Relaxed structures: F-43m CdS(110) on Fd-3m ZnGa2O4(110)

2 cells of CdS(110) on 1 of ZnGa2O4(110), with [001] along [1-10]; the film is strained by +0.4% and +0.4% in the plane and −0.4% along its normal. The learned potential PET-MAD placed the film on the substrate, for up to three pairs of terminations. DFT then relaxed up to 6 Å on each side of the interface, with the rest of the substrate held and the rest of the film rigid, and the same atoms of each slab alone.

The strained slab of F-43m CdS(110) alone (22 Cd and 22 S atoms), relaxed in r2SCAN+rVV10:
44
Lattice="5.8848 0 0 0 8.3223 0 0 0 34.56" pbc="T T F"
S 0.519 1.001 6.842
S 0.519 5.162 6.842
Cd 5.262 3.083 7.487
Cd 5.262 7.244 7.487
Cd 1.912 0.998 8.926
Cd 1.912 5.159 8.926
S 3.361 3.078 9.093
S 3.361 7.239 9.093
S 0.442 0.986 11.062
Cd 4.87 3.065 11.149
S 0.442 5.147 11.062
Cd 4.87 7.226 11.149
Cd 1.883 0.972 13.153
S 3.341 3.053 13.151
Cd 1.883 5.133 13.153
S 3.341 7.214 13.151
S 0.399 0.972 15.215
Cd 4.825 3.052 15.217
S 0.399 5.133 15.215
Cd 4.825 7.213 15.217
Cd 1.883 0.972 17.281
S 3.341 3.053 17.279
Cd 1.883 5.133 17.281
S 3.341 7.214 17.279
S 0.399 0.972 19.343
Cd 4.825 3.052 19.345
S 0.399 5.133 19.343
Cd 4.825 7.213 19.345
Cd 1.883 0.972 21.409
S 3.341 3.053 21.407
Cd 1.883 5.133 21.409
S 3.341 7.214 21.407
Cd 4.87 3.065 23.41
Cd 4.87 7.226 23.41
S 0.442 0.986 23.499
S 0.442 5.147 23.499
S 3.361 3.078 25.467
S 3.361 7.239 25.467
Cd 1.912 0.997 25.634
Cd 1.912 5.159 25.634
Cd 5.262 3.082 27.072
Cd 5.262 7.244 27.072
S 0.518 1.001 27.718
S 0.518 5.162 27.718
